Relaxed structures from a DFT study of one HF molecule in amorphous SiOCN with 11% H (modelled as Si40O40N18C10H14)

They can include metastable forms, forms that only their symmetry keeps from distorting, and reference structures, such as a clean host or a free molecule. Many lattices were held, and may come from another functional. Learned potentials proposed many of the starting structures, and made any amorphous part.

A cell of the film with one added HF (10 C, 1 F, 15 H, 18 N, 40 O and 40 Si atoms), relaxed in r2SCAN+rVV10:
124
Lattice="11.2097 -0.1051 0.1623 -0.1026 11.5566 -0.0833 0.1609 -0.0828 11.475" pbc="T T T"
H 6.247 1.804 0.177
Si 4.417 4.343 0.158
Si 5.137 7.053 0.186
O -0.007 1.255 0.346
C 6.142 0.723 0.364
Si 0.532 9.822 0.444
O 10.264 9.046 0.452
Si 3.44 9.26 0.485
Si 8.212 7.2 0.604
N 1.826 8.707 0.619
C 6.68 6.155 0.743
Si 7.912 0.324 0.949
Si 4.332 0.567 0.955
H 0.305 3.718 1.04
O 4.482 8.185 1.132
O 8.802 1.671 1.311
O 3.821 10.613 1.321
H 1.665 8.134 1.449
Si 10.391 1.675 1.782
N 0.031 3.244 1.897
N 4.839 4.24 1.901
O 0.49 10.401 1.995
O 8.844 7.199 2.067
O 4.059 1.687 2.163
O 7.769 10.938 2.209
Si 6.14 5.342 2.294
N 7.615 4.632 2.848
Si 4.483 3.005 3.111
Si 8.743 5.944 3.082
N 10.485 0.731 3.201
O 10.156 5.243 3.176
O 5.79 6.471 3.45
Si 11.176 4.037 3.476
Si 10.873 10.7 3.486
O 6.864 8.911 3.586
Si 7.895 10.158 3.616
O 5.943 2.782 3.839
O 1.138 5.06 3.94
H 0.758 7.954 3.887
N 9.532 9.63 3.895
O 8.388 2.06 3.95
Si 7.438 3.372 4.008
Si 6.673 7.501 4.374
Si 9.852 1.626 4.491
H 2.364 3 4.526
O 10.745 2.974 4.638
C 8.42 6.861 4.587
C 3.403 3.291 4.737
O 0.561 10.916 4.731
C 0.268 7.715 4.841
Si 9.672 8.216 4.945
O 7.372 11.051 4.937
H 5.649 11.434 5.044
F 4.849 0.114 5.303
H 3.801 2.423 5.296
Si 0.6 5.92 5.271
N 7.883 4.05 5.511
H 0.759 8.363 5.583
O 5.878 7.804 5.749
Si 8.699 5.551 5.792
N 9.79 0.613 5.864
O 4.106 5.966 6.014
Si 3.183 4.622 6.181
N 10.361 5.252 6.198
Si 8.209 0.204 6.324
O 1.74 5.428 6.318
Si 11.291 -0.113 6.38
O 9.158 8.66 6.442
O 7.405 1.581 6.658
O 0.805 1.299 6.837
Si 4.839 7.178 6.822
Si 7.77 3.147 6.961
O 7.94 6.121 7.075
O 0.041 10.433 7.323
O 8.246 10.808 7.54
O 3.334 3.847 7.648
O 4.113 8.426 7.561
H 3.346 11.325 7.6
Si 10.504 4.485 7.732
H 1.575 7.639 7.817
Si 8.619 9.24 7.85
N 9.194 3.385 7.913
N 6.563 3.879 7.941
O 0.559 3.654 7.984
O 5.503 6.355 8.031
Si 6.883 5.557 8.144
Si 0.611 2.055 8.281
O 7.178 8.725 8.451
N 3.144 10.863 8.48
C 1.633 8.31 8.68
Si 0.289 9.566 8.742
O 10.554 5.716 8.827
Si 3.27 9.182 8.754
O 4.769 2.108 9.009
Si 3.317 2.91 9.012
N 2.07 1.715 9.074
C 9.796 8.698 9.203
Si 6.16 2.879 9.275
O 7.512 1.928 9.439
N 10.418 1.538 9.465
Si 9.019 2.614 9.476
C 7.751 6.183 9.582
Si 9.54 6.726 9.579
H 1.49 7.69 9.578
Si 2.497 0.211 9.836
Si 7.032 7.858 9.81
O 5.508 7.706 10.238
C 0.768 10.753 10.211
O 3.716 9.37 10.345
Si 10.682 0.336 10.7
N 6.002 3.896 10.652
H 6.269 0.208 10.824
C 3.098 3.593 10.764
N 8.811 3.776 10.767
H 2.399 4.44 10.772
Si 7.418 4.877 10.874
Si 9.262 9.422 10.857
O 3.447 0.655 11.135
H 9.663 4.257 11.057
N 9.058 11.118 11.078
O 9.684 6.511 11.22
N 7.857 8.528 11.234
H 2.602 2.754 11.252
O 4.182 5.839 11.461

A cell of the film with one added HF (10 C, 1 F, 15 H, 18 N, 40 O and 40 Si atoms), relaxed in r2SCAN+rVV10:
124
Lattice="11.2097 -0.1051 0.1623 -0.1026 11.5566 -0.0833 0.1609 -0.0828 11.475" pbc="T T T"
Si 4.428 4.351 0.157
Si 5.147 7.063 0.183
C 6.142 0.659 0.301
O 10.274 9.035 0.434
Si 0.533 9.823 0.439
O 11.164 1.169 0.509
Si 3.448 9.271 0.493
Si 8.229 7.201 0.6
N 1.833 8.718 0.621
C 6.693 6.165 0.74
Si 7.891 0.285 0.919
Si 4.355 0.565 0.939
H 0.159 3.773 1.026
O 4.488 8.19 1.132
O 8.746 1.648 1.307
O 3.823 10.623 1.329
H 1.669 8.136 1.444
Si 10.323 1.693 1.765
N 4.849 4.266 1.897
N 11.125 3.177 2.045
O 0.462 10.393 1.992
O 4.19 1.711 2.12
O 8.876 7.194 2.057
O 7.77 10.919 2.189
Si 6.152 5.354 2.291
N 7.633 4.642 2.835
Si 4.515 3.023 3.101
Si 8.748 5.956 3.086
N 10.532 0.75 3.203
H 0.98 1.226 3.178
F 1.923 1.359 3.291
O 10.163 5.272 3.258
Si 11.173 4.04 3.485
O 5.79 6.462 3.461
Si 10.834 10.662 3.482
O 6.841 8.901 3.559
Si 7.862 10.154 3.61
O 5.972 2.789 3.832
O 8.423 2.076 3.925
O 1.161 5.045 3.926
H 0.747 7.949 3.857
N 9.504 9.61 3.869
Si 7.46 3.382 3.996
Si 6.666 7.507 4.375
Si 9.864 1.636 4.508
H 2.433 3.014 4.562
C 8.408 6.871 4.587
O 10.779 2.967 4.651
O 0.514 10.875 4.732
C 3.462 3.332 4.756
C 0.266 7.712 4.817
Si 9.666 8.214 4.935
O 7.401 11.04 4.92
H 3.878 2.479 5.325
Si 0.609 5.918 5.251
N 7.898 4.053 5.502
H 0.763 8.361 5.553
Si 8.707 5.556 5.785
O 5.884 7.827 5.753
N 9.787 0.622 5.87
O 4.103 6.009 6.03
Si 3.203 4.65 6.185
N 10.37 5.258 6.188
Si 8.19 0.197 6.301
O 1.747 5.436 6.304
Si 11.278 -0.122 6.381
O 9.174 8.667 6.436
O 7.401 1.586 6.64
O 0.819 1.28 6.828
Si 4.852 7.204 6.834
Si 7.773 3.148 6.95
O 7.95 6.123 7.071
O 0.048 10.431 7.328
O 8.243 10.811 7.528
O 4.132 8.456 7.574
H 3.242 11.331 7.592
O 3.338 3.873 7.658
Si 10.511 4.486 7.718
H 1.59 7.648 7.822
Si 8.625 9.246 7.84
N 9.197 3.389 7.902
N 6.566 3.885 7.93
O 0.564 3.648 7.958
O 5.517 6.37 8.034
Si 6.891 5.56 8.139
Si 0.617 2.052 8.266
O 7.188 8.724 8.446
N 3.149 10.876 8.493
C 1.646 8.317 8.688
Si 0.296 9.567 8.746
O 10.563 5.71 8.82
Si 3.279 9.196 8.767
O 4.771 2.12 9.002
Si 3.319 2.926 9.014
N 2.073 1.725 9.07
C 9.803 8.694 9.192
Si 6.164 2.886 9.267
N 10.421 1.536 9.45
O 7.516 1.934 9.425
Si 9.024 2.616 9.462
C 7.759 6.182 9.579
Si 9.548 6.724 9.568
H 1.503 7.694 9.583
Si 2.495 0.225 9.846
Si 7.042 7.858 9.806
O 5.517 7.722 10.237
C 0.77 10.764 10.216
O 3.727 9.391 10.353
Si 10.679 0.339 10.692
N 6.013 3.896 10.65
H 6.264 0.106 10.779
C 3.105 3.6 10.77
N 8.823 3.776 10.758
H 2.406 4.446 10.784
Si 9.272 9.415 10.843
Si 7.428 4.878 10.873
H 9.675 4.274 11.018
O 3.444 0.664 11.139
N 9.061 11.109 11.06
O 9.696 6.507 11.21
N 7.869 8.526 11.228
H 2.613 2.76 11.261
O 4.197 5.847 11.444
H 6.418 1.649 11.551

A cell of the film with one added HF (10 C, 1 F, 15 H, 18 N, 40 O and 40 Si atoms), relaxed in r2SCAN+rVV10:
124
Lattice="11.2097 -0.1051 0.1623 -0.1026 11.5566 -0.0833 0.1609 -0.0828 11.475" pbc="T T T"
H 6.252 1.736 0.086
Si 4.422 4.35 0.163
Si 5.137 7.058 0.18
C 6.146 0.661 0.303
O 10.268 9.042 0.446
Si 0.531 9.827 0.448
O 11.161 1.149 0.52
Si 3.44 9.266 0.492
Si 8.214 7.204 0.606
N 1.826 8.714 0.621
C 6.679 6.163 0.746
Si 7.892 0.293 0.93
Si 4.361 0.557 0.937
H 0.413 3.588 1.092
O 4.475 8.18 1.133
O 8.749 1.672 1.296
O 3.827 10.615 1.327
H 1.663 8.134 1.445
Si 10.318 1.633 1.791
N 4.824 4.276 1.909
N 0.121 3.134 1.956
O 0.482 10.411 1.992
O 4.207 1.711 2.114
O 8.846 7.196 2.068
O 7.756 10.912 2.187
Si 6.131 5.363 2.302
H 1.346 2.04 2.539
N 7.597 4.64 2.854
F 1.844 1.401 3.058
Si 4.493 3.024 3.106
O 10.14 5.169 3.056
Si 8.749 5.929 3.069
N 10.372 0.686 3.2
Si 11.157 4.013 3.494
O 5.786 6.48 3.467
Si 10.863 10.692 3.487
O 6.879 8.896 3.58
Si 7.897 10.157 3.614
O 8.361 2.075 3.947
O 5.927 2.815 3.875
O 1.105 5.053 3.947
H 0.776 7.951 3.898
N 9.538 9.604 3.878
Si 7.424 3.39 4.022
Si 6.691 7.499 4.379
Si 9.809 1.607 4.501
H 2.382 3.009 4.57
O 10.712 2.953 4.644
C 8.445 6.842 4.582
O 0.539 10.917 4.736
C 3.417 3.318 4.752
C 0.277 7.711 4.847
Si 9.681 8.211 4.938
O 7.416 11.038 4.923
H 3.83 2.459 5.314
Si 0.602 5.92 5.285
N 7.884 4.053 5.525
H 0.759 8.359 5.595
Si 8.701 5.549 5.803
O 5.911 7.802 5.764
N 9.777 0.629 5.894
O 4.108 5.992 6.025
Si 3.198 4.64 6.193
N 10.363 5.246 6.201
Si 8.187 0.19 6.317
O 1.747 5.431 6.321
Si 11.277 -0.104 6.383
O 9.165 8.653 6.437
O 7.389 1.576 6.662
O 0.816 1.296 6.84
Si 4.858 7.191 6.832
Si 7.768 3.138 6.967
O 7.943 6.127 7.082
O 0.042 10.44 7.327
O 8.235 10.801 7.54
O 4.132 8.445 7.566
H 3.267 11.334 7.597
O 3.34 3.862 7.661
Si 10.505 4.48 7.737
H 1.585 7.648 7.814
Si 8.621 9.236 7.842
N 9.194 3.384 7.918
N 6.565 3.88 7.948
O 0.562 3.654 7.984
O 5.507 6.357 8.041
Si 6.887 5.556 8.15
Si 0.615 2.054 8.281
O 7.184 8.713 8.446
N 3.154 10.873 8.492
C 1.642 8.318 8.679
Si 0.291 9.569 8.742
O 10.555 5.713 8.829
Si 3.279 9.19 8.76
O 4.771 2.114 9.015
Si 3.319 2.918 9.021
N 2.073 1.72 9.079
C 9.8 8.694 9.198
Si 6.164 2.881 9.283
O 7.517 1.931 9.444
N 10.422 1.539 9.465
Si 9.023 2.616 9.48
C 7.753 6.18 9.589
Si 9.542 6.726 9.58
H 1.498 7.695 9.575
Si 2.496 0.216 9.846
Si 7.037 7.857 9.81
O 5.511 7.721 10.238
C 0.768 10.759 10.215
O 3.718 9.383 10.351
Si 10.676 0.333 10.694
N 6.01 3.889 10.667
H 6.277 0.111 10.779
C 3.102 3.59 10.779
N 8.821 3.78 10.772
H 2.39 4.426 10.796
Si 7.422 4.876 10.884
Si 9.268 9.416 10.851
H 9.673 4.274 11.039
O 3.443 0.657 11.143
N 9.058 11.111 11.067
O 9.686 6.511 11.222
N 7.861 8.529 11.231
H 2.626 2.736 11.259
O 4.187 5.842 11.434

A cell of the film with one added HF (10 C, 1 F, 15 H, 18 N, 40 O and 40 Si atoms), relaxed in r2SCAN+rVV10:
124
Lattice="11.5978 0.2171 0.1081 0.2184 11.4868 0.0479 0.108 0.0469 11.7764" pbc="T T T"
O 9.173 3.057 0.124
Si 2.885 4.258 0.179
Si 7.193 6.721 0.248
Si 4.697 10.041 0.15
N 6.405 10.639 0.165
O 1.508 5.116 0.395
Si 4.387 6.965 0.36
O 4.78 1.91 0.689
N 8.309 5.531 0.777
O 11.497 2.356 0.93
Si 6.09 2.781 1.069
O 5.847 6.907 1.165
O 3.053 7.166 1.207
O 7.152 1.566 1.375
Si 0.532 5.577 1.626
O 4.056 9.76 1.625
Si 7.112 11.442 1.59
O 3.229 3.76 1.692
O 11.716 7.377 1.776
N 10.84 4.684 2.021
O 8.611 10.894 2.061
Si 9.17 5.111 2.188
O 5.811 3.828 2.308
Si 11.369 3.073 2.427
O 8.391 3.801 2.789
Si 2.778 6.883 2.767
O 10.83 9.464 2.865
O 6.126 11.253 2.88
O 1.239 2.797 3.039
Si 0.364 8.101 3.013
Si 2.424 3.93 3.079
C 1.604 5.522 3.1
O 8.162 8.605 3.051
Si 9.245 9.839 3.119
N 2.101 8.439 3.223
Si 3.516 9.526 3.169
O 4.612 1.958 3.344
O 9.244 6.324 3.257
O 4.244 6.438 3.29
H 2.478 0.391 3.433
H 5.864 9.223 3.535
O 10.364 2.448 3.555
Si 5.076 3.456 3.722
Si 4.844 0.468 3.872
Si 8.23 7.297 4.036
C 3.379 11.17 3.967
Si 8.897 2.986 4.111
C 5.024 8.853 4.132
N 3.585 4.07 4.337
N 6.84 6.365 4.438
Si 5.244 7.071 4.406
H 8.007 0.664 4.49
O 11.636 7.435 4.511
Si 0.772 5.762 4.692
O 9.353 10.345 4.682
C 8.134 1.588 5.049
H 3.064 11.053 5.011
N 6.136 3.596 5.064
H 5.085 9.377 5.097
O 5.53 0.742 5.335
N 8.752 4.272 5.305
O 11.402 4.763 5.307
O 8.826 7.932 5.393
Si 7.173 4.957 5.516
Si 3.495 5.118 5.722
H 8.927 1.367 5.781
Si 6.486 2.007 5.802
O 1.969 5.709 5.834
N 4.537 6.485 5.865
Si 9.38 9.349 5.979
Si 10.086 4.632 6.268
H 11.795 8.736 6.402
O 9.864 6.107 6.825
O 6.499 8.126 6.923
O 3.96 4.201 7.024
C 10.877 8.871 6.976
O 8.316 9.936 7.09
Si 5.539 6.833 7.205
N 6.09 2.344 7.446
C 6.708 5.369 7.354
O 10.152 3.494 7.456
Si 5.492 3.968 7.701
Si 10.342 7.285 7.846
H 11.065 9.614 7.763
H 2.71 3.798 7.871
Si 7.545 8.813 7.991
F 1.885 3.602 8.347
H 0.606 5.684 8.28
O 4.733 7.309 8.554
C 8.76 7.63 8.774
Si 6.637 1.655 8.948
Si 9.492 3.218 8.947
Si 7.817 5.973 8.924
N 11.473 6.434 8.858
O 8.066 2.448 9.066
H 11.573 2.241 9.315
O 5.105 4.155 9.251
O 7.347 11.641 9.264
N 6.596 9.25 9.373
C 9.03 4.832 9.745
N 10.705 2.315 9.846
Si 5.591 7.928 9.831
H 9.761 10.618 9.76
O 5.337 1.722 9.918
H 2.586 3.041 10.027
Si 10.623 5.759 10.184
C 6.592 6.376 10.319
Si 7.369 10.453 10.392
Si 9.2 8.246 10.543
Si 5.593 4.867 10.613
C 9.231 10.093 10.56
N 2.987 2.872 10.954
O 11.344 4.573 11.029
O 10.333 7.151 11.022
H 2.932 11.208 11.043
Si 4.181 1.59 11.063
N 4.672 8.47 11.162
N 3.924 11.398 11.174
Si 10.836 3.044 11.402
Si 8.297 4.292 11.387
N 4.217 5.427 11.449
N 6.656 3.777 11.475
H 9.607 10.452 11.526
O 8.087 8.157 11.771

A cell of the film with one added HF (10 C, 1 F, 15 H, 18 N, 40 O and 40 Si atoms), relaxed in r2SCAN+rVV10:
124
Lattice="11.5978 0.2171 0.1081 0.2184 11.4868 0.0479 0.108 0.0469 11.7764" pbc="T T T"
O 9.184 3.058 0.127
Si 2.885 4.27 0.17
Si 4.695 10.046 0.15
N 6.404 10.637 0.164
Si 7.205 6.723 0.252
O 1.51 5.133 0.384
Si 4.399 6.965 0.379
O 4.779 1.909 0.678
N 8.316 5.531 0.776
O 11.514 2.361 0.929
Si 6.088 2.78 1.071
O 5.864 6.923 1.173
O 3.058 7.17 1.212
O 7.146 1.562 1.383
Si 0.531 5.576 1.621
O 4.049 9.765 1.621
Si 7.11 11.438 1.595
O 3.193 3.726 1.673
O 11.712 7.376 1.774
N 10.841 4.68 2.02
O 8.61 10.888 2.059
Si 9.171 5.105 2.19
O 5.792 3.832 2.299
Si 11.369 3.07 2.431
O 8.385 3.794 2.78
Si 2.775 6.876 2.771
O 10.83 9.462 2.861
O 6.125 11.239 2.883
Si 0.362 8.098 3.012
O 8.161 8.596 3.043
O 1.228 2.793 3.06
Si 2.418 3.922 3.079
C 1.6 5.516 3.096
Si 9.244 9.831 3.115
N 2.099 8.435 3.223
Si 3.513 9.521 3.168
O 4.622 1.946 3.33
O 9.238 6.313 3.263
O 4.242 6.428 3.285
H 2.476 0.385 3.435
O 10.355 2.437 3.545
H 5.861 9.199 3.52
Si 5.071 3.447 3.72
Si 4.843 0.461 3.872
Si 8.218 7.289 4.033
C 3.377 11.164 3.968
Si 8.886 2.97 4.102
C 5.022 8.842 4.125
N 3.582 4.06 4.331
N 6.831 6.356 4.442
Si 5.231 7.058 4.411
H 7.986 0.648 4.469
O 11.635 7.435 4.51
Si 0.775 5.762 4.696
O 9.351 10.338 4.678
C 8.126 1.567 5.033
N 6.144 3.579 5.046
H 3.064 11.047 5.012
H 5.093 9.374 5.084
O 5.522 0.735 5.337
N 8.745 4.246 5.3
O 11.384 4.789 5.327
O 8.805 7.934 5.389
Si 7.17 4.939 5.512
Si 3.489 5.081 5.748
H 8.924 1.335 5.756
Si 6.485 1.998 5.797
O 1.975 5.703 5.822
N 4.521 6.48 5.87
Si 9.37 9.343 5.975
Si 10.066 4.626 6.274
H 11.781 8.718 6.391
O 9.74 6.084 6.833
O 6.476 8.125 6.944
O 3.997 4.17 7.002
C 10.864 8.847 6.968
O 8.307 9.93 7.087
Si 5.547 6.808 7.189
N 6.108 2.337 7.443
C 6.706 5.356 7.357
O 10.149 3.476 7.451
Si 5.474 3.953 7.702
Si 10.307 7.257 7.819
H 11.05 9.578 7.766
Si 7.541 8.81 7.994
O 4.722 7.293 8.564
H 0.827 6.282 8.683
N 11.414 6.361 8.784
C 8.747 7.627 8.774
Si 6.649 1.649 8.94
Si 9.497 3.214 8.945
Si 7.815 5.966 8.914
H 3.375 6.564 8.884
F 2.567 6.055 9.036
O 8.076 2.441 9.078
H 11.563 2.175 9.323
O 5.121 4.155 9.262
O 7.356 11.634 9.262
N 6.59 9.253 9.374
C 9.031 4.831 9.74
H 9.763 10.619 9.759
O 5.346 1.714 9.907
N 10.706 2.313 9.854
H 2.779 3.144 9.938
Si 5.613 7.927 9.853
Si 10.616 5.756 10.17
C 6.598 6.375 10.323
Si 7.374 10.452 10.395
Si 9.213 8.239 10.538
Si 5.606 4.86 10.625
C 9.238 10.088 10.557
N 3.013 2.901 10.904
Si 4.191 1.594 11.048
O 11.344 4.58 11.028
O 10.347 7.147 11.03
H 2.928 11.218 11.05
N 4.672 8.467 11.166
N 3.922 11.404 11.169
Si 10.847 3.05 11.406
Si 8.306 4.289 11.389
N 6.668 3.77 11.479
N 4.242 5.424 11.478
H 9.613 10.446 11.524
O 8.098 8.157 11.766

A cell of the film with one added HF (10 C, 1 F, 15 H, 18 N, 40 O and 40 Si atoms), relaxed in r2SCAN+rVV10:
124
Lattice="11.5978 0.2171 0.1081 0.2184 11.4868 0.0479 0.108 0.0469 11.7764" pbc="T T T"
O 9.173 3.057 0.126
Si 4.694 10.046 0.146
Si 2.878 4.251 0.168
Si 7.197 6.72 0.24
N 6.4 10.622 0.159
O 1.506 5.118 0.377
Si 4.381 6.947 0.358
O 4.775 1.9 0.667
N 8.304 5.526 0.772
O 11.503 2.353 0.932
Si 6.086 2.77 1.057
O 5.844 6.938 1.142
O 3.046 7.156 1.198
O 7.144 1.55 1.364
Si 0.53 5.571 1.619
O 4.058 9.741 1.612
Si 7.111 11.427 1.589
O 3.199 3.722 1.67
O 11.715 7.37 1.771
N 10.839 4.676 2.015
O 8.608 10.881 2.062
Si 9.168 5.102 2.184
O 5.797 3.824 2.286
Si 11.368 3.068 2.432
O 8.386 3.794 2.785
Si 2.778 6.871 2.763
O 10.832 9.457 2.857
O 6.122 11.235 2.873
Si 0.366 8.094 3.006
O 1.232 2.79 3.053
Si 2.422 3.918 3.076
C 1.603 5.511 3.091
O 8.161 8.596 3.059
Si 9.248 9.827 3.121
N 2.104 8.43 3.213
Si 3.518 9.514 3.163
O 4.626 1.945 3.323
O 9.244 6.315 3.25
O 4.251 6.43 3.267
H 2.479 0.38 3.414
H 5.864 9.205 3.526
O 10.359 2.442 3.552
Si 5.078 3.445 3.711
Si 4.844 0.458 3.864
Si 8.23 7.283 4.037
C 3.379 11.162 3.953
Si 8.891 2.978 4.11
C 5.024 8.84 4.123
N 3.59 4.06 4.322
N 6.839 6.354 4.435
Si 5.238 7.056 4.401
H 8.002 0.653 4.47
O 11.642 7.433 4.506
Si 0.779 5.76 4.694
O 9.361 10.325 4.686
C 8.134 1.571 5.038
N 6.151 3.578 5.038
H 3.058 11.046 4.996
H 5.087 9.366 5.087
O 5.528 0.732 5.327
N 8.753 4.259 5.307
O 11.387 4.785 5.321
O 8.842 7.905 5.396
Si 7.17 4.943 5.514
Si 3.496 5.084 5.738
H 8.928 1.34 5.766
Si 6.488 1.996 5.791
O 1.98 5.699 5.816
N 4.529 6.474 5.854
Si 9.384 9.328 5.982
Si 10.08 4.613 6.282
H 11.797 8.708 6.409
O 9.792 6.051 6.904
O 6.487 8.118 6.921
O 3.991 4.174 6.998
C 10.879 8.846 6.982
O 8.313 9.92 7.083
Si 5.532 6.815 7.192
N 6.103 2.335 7.435
O 10.157 3.448 7.447
C 6.703 5.357 7.351
Si 5.472 3.954 7.692
Si 10.327 7.266 7.848
H 11.07 9.585 7.773
Si 7.536 8.803 7.987
O 4.729 7.295 8.547
N 11.478 6.404 8.823
C 8.745 7.629 8.776
Si 6.642 1.645 8.932
Si 9.495 3.202 8.941
Si 7.813 5.966 8.902
H 0.722 6.697 8.999
O 8.066 2.442 9.075
H 11.546 2.123 9.333
O 5.114 4.14 9.252
O 7.351 11.631 9.256
N 6.582 9.246 9.37
C 9.039 4.829 9.725
Si 5.594 7.91 9.814
H 9.762 10.612 9.758
O 5.336 1.705 9.898
N 10.694 2.301 9.861
H 2.736 3.103 9.944
F 2.088 8.656 10.052
Si 10.614 5.756 10.177
C 6.593 6.369 10.316
H 2.976 8.557 10.408
Si 7.369 10.444 10.383
Si 9.208 8.239 10.542
Si 5.598 4.856 10.606
C 9.232 10.086 10.556
N 2.998 2.88 10.906
Si 4.185 1.58 11.04
O 11.333 4.572 11.032
O 10.34 7.143 11.042
H 2.935 11.182 10.982
N 4.604 8.458 11.12
N 3.916 11.39 11.16
Si 10.836 3.04 11.41
Si 8.3 4.288 11.379
N 4.22 5.413 11.448
N 6.661 3.767 11.465
H 9.606 10.447 11.522
O 8.091 8.154 11.769

A cell of the film with one added HF (10 C, 1 F, 15 H, 18 N, 40 O and 40 Si atoms), relaxed in r2SCAN+rVV10:
124
Lattice="11.5978 0.2171 0.1081 0.2184 11.4868 0.0479 0.108 0.0469 11.7764" pbc="T T T"
O 9.198 3.085 0.103
Si 4.727 10.072 0.132
N 6.434 10.669 0.146
Si 2.906 4.295 0.152
Si 7.223 6.748 0.225
Si 4.413 6.994 0.345
O 1.529 5.158 0.362
O 4.802 1.943 0.658
N 8.339 5.558 0.749
O 11.527 2.387 0.914
Si 6.112 2.814 1.047
O 5.877 6.935 1.141
O 3.078 7.194 1.187
O 7.17 1.596 1.358
Si 0.553 5.609 1.603
O 4.087 9.785 1.603
Si 7.138 11.472 1.576
O 3.226 3.769 1.656
O 11.737 7.409 1.751
N 10.863 4.713 2.001
O 8.635 10.927 2.05
Si 9.192 5.137 2.165
O 5.822 3.867 2.276
Si 11.391 3.104 2.414
Si 2.8 6.912 2.748
O 8.41 3.827 2.763
O 10.856 9.498 2.834
O 6.147 11.277 2.86
O 1.256 2.829 3.034
Si 0.388 8.134 2.988
O 8.185 8.637 3.037
Si 2.444 3.96 3.06
C 1.624 5.552 3.076
Si 3.539 9.556 3.148
Si 9.274 9.868 3.104
O 9.258 6.35 3.233
N 2.124 8.471 3.197
O 4.646 1.986 3.308
O 4.268 6.471 3.266
H 2.502 0.423 3.383
O 10.382 2.475 3.533
H 5.885 9.263 3.538
Si 5.099 3.486 3.696
Si 4.863 0.499 3.846
C 3.396 11.206 3.931
Si 8.248 7.324 4.017
Si 8.912 3.007 4.087
C 5.04 8.886 4.121
N 3.611 4.099 4.309
N 6.858 6.395 4.425
Si 5.258 7.1 4.393
H 8.015 0.683 4.452
O 11.66 7.473 4.486
Si 0.799 5.801 4.678
O 9.392 10.364 4.669
C 8.15 1.603 5.016
N 6.168 3.617 5.026
H 3.069 11.101 4.973
H 5.085 9.404 5.089
O 5.542 0.771 5.312
N 8.771 4.285 5.284
O 11.406 4.83 5.309
O 8.854 7.952 5.374
Si 7.194 4.978 5.495
H 8.945 1.373 5.743
Si 3.515 5.123 5.723
Si 6.506 2.032 5.775
O 2.001 5.739 5.8
N 4.547 6.519 5.85
Si 9.414 9.365 5.963
Si 10.094 4.652 6.261
H 0.231 8.515 6.293
O 9.769 6.093 6.858
O 6.51 8.155 6.921
O 4.01 4.216 6.986
C 10.904 8.867 6.963
O 8.345 9.957 7.068
Si 5.569 6.846 7.172
C 6.726 5.389 7.338
N 6.123 2.369 7.42
O 10.177 3.489 7.427
Si 5.492 3.986 7.677
Si 10.343 7.283 7.817
H 11.093 9.596 7.763
Si 7.572 8.841 7.975
O 4.743 7.348 8.538
H 3.172 7.648 8.555
F 2.234 7.855 8.593
N 11.477 6.387 8.772
H 0.798 6.594 8.82
C 8.773 7.659 8.759
Si 6.668 1.681 8.918
Si 9.52 3.239 8.922
Si 7.841 5.999 8.888
O 8.091 2.48 9.053
O 7.167 0.183 9.196
O 5.134 4.178 9.236
H 11.575 2.172 9.309
N 6.619 9.288 9.354
C 9.061 4.861 9.71
H 9.795 10.644 9.746
N 10.721 2.335 9.838
Si 5.64 7.962 9.828
O 5.366 1.743 9.887
H 2.763 3.137 9.933
Si 10.644 5.782 10.15
C 6.619 6.404 10.293
Si 7.403 10.486 10.375
Si 9.238 8.268 10.523
C 9.264 10.117 10.544
Si 5.62 4.894 10.591
N 3.027 2.919 10.895
Si 4.215 1.617 11.031
O 11.361 4.603 11.014
O 10.38 7.177 11.009
H 2.964 11.227 10.999
N 4.701 8.498 11.143
N 3.951 11.428 11.151
Si 10.862 3.073 11.389
Si 8.327 4.32 11.361
N 4.242 5.459 11.426
N 6.685 3.808 11.452
H 9.639 10.475 11.511
O 8.12 8.18 11.749
